Relaxed structures: Pmn21 Cu2ZnSiS4(010) on Fm-3m GeTe(111)

2 cells of Cu2ZnSiS4(010) on 6 of GeTe(111), with [100] along [1-21]; the film is strained by +3.4% and +0.0% in the plane and −1.1% along its normal. The learned potential PET-MAD placed the film on the substrate, for up to three pairs of terminations. DFT then relaxed up to 6 Å on each side of the interface, with the rest of the substrate held and the rest of the film rigid, and the same atoms of each slab alone.

The strained slab of Pmn21 Cu2ZnSiS4(010) alone (24 Cu, 48 S, 12 Si and 12 Zn atoms), relaxed in r2SCAN+rVV10:
96
Lattice="0 7.2808 0 -12.6107 0 0 0 0 30.24" pbc="T T F"
S -7.191 6.688 6.65
S -0.886 6.688 6.65
S -7.192 2.87 6.651
S -0.887 2.87 6.651
Cu -9.312 2.922 7.267
Cu -3.007 2.922 7.267
Cu -9.312 6.635 7.266
Cu -3.006 6.635 7.266
S -10.611 1.138 7.596
S -4.306 1.138 7.596
Si -6.499 1.139 7.7
Si -0.194 1.139 7.7
Zn -6.5 4.78 7.83
Zn -0.194 4.78 7.83
S -10.388 4.779 7.893
S -4.083 4.779 7.893
Zn -9.565 1.139 9.729
S -7.188 1.138 9.74
Zn -3.259 1.139 9.729
S -0.882 1.138 9.74
Si -9.607 4.779 9.9
Si -3.301 4.779 9.9
S -7.447 4.778 9.973
S -1.142 4.778 9.973
Cu -6.362 2.95 10.869
Cu -0.057 2.95 10.869
S -10.378 3.036 10.912
S -4.072 3.036 10.912
S -10.378 6.521 10.911
S -4.073 6.521 10.911
Cu -6.363 6.606 10.87
Cu -0.058 6.606 10.87
S -7.227 2.861 13.01
S -0.922 2.861 13.01
S -7.229 6.691 13.011
S -0.923 6.691 13.011
Cu -9.536 2.97 13.056
Cu -3.23 2.97 13.056
Cu -9.541 6.581 13.054
Cu -3.235 6.581 13.054
S -10.601 1.137 13.968
Si -6.457 1.135 14.049
S -4.295 1.137 13.968
Si -0.152 1.135 14.049
S -10.381 4.776 14.193
Zn -6.466 4.776 14.167
S -4.075 4.776 14.193
Zn -0.16 4.776 14.167
S -7.228 1.137 16.044
S -0.922 1.137 16.044
Zn -9.616 1.137 16.076
Zn -3.31 1.137 16.076
Si -9.614 4.778 16.19
Si -3.308 4.778 16.19
S -7.451 4.777 16.273
S -1.146 4.777 16.273
Cu -6.384 2.942 17.186
Cu -0.079 2.942 17.186
S -10.38 3.051 17.23
S -4.075 3.051 17.23
S -10.383 6.503 17.229
S -4.077 6.503 17.229
Cu -6.386 6.614 17.185
Cu -0.081 6.614 17.185
S -7.225 2.882 19.327
S -0.919 2.882 19.327
S -7.226 6.682 19.328
S -0.921 6.682 19.328
Cu -9.518 2.973 19.371
Cu -3.213 2.973 19.371
Cu -9.521 6.584 19.368
Cu -3.215 6.584 19.368
S -10.596 1.139 20.259
Si -6.448 1.141 20.335
S -4.29 1.139 20.259
Si -0.143 1.141 20.335
S -10.347 4.78 20.499
Zn -6.418 4.781 20.511
S -4.041 4.78 20.499
Zn -0.113 4.781 20.511
S -7.234 1.141 22.332
S -0.928 1.141 22.332
Zn -9.652 1.144 22.407
Zn -3.347 1.144 22.407
Si -9.643 4.782 22.541
Si -3.338 4.782 22.541
S -7.46 4.779 22.649
S -1.155 4.779 22.649
Cu -12.449 2.997 22.946
Cu -6.144 2.997 22.946
Cu -12.453 6.563 22.942
Cu -6.148 6.563 22.942
S -10.343 3.056 23.587
S -4.037 3.056 23.587
S -10.345 6.51 23.583
S -4.04 6.51 23.583
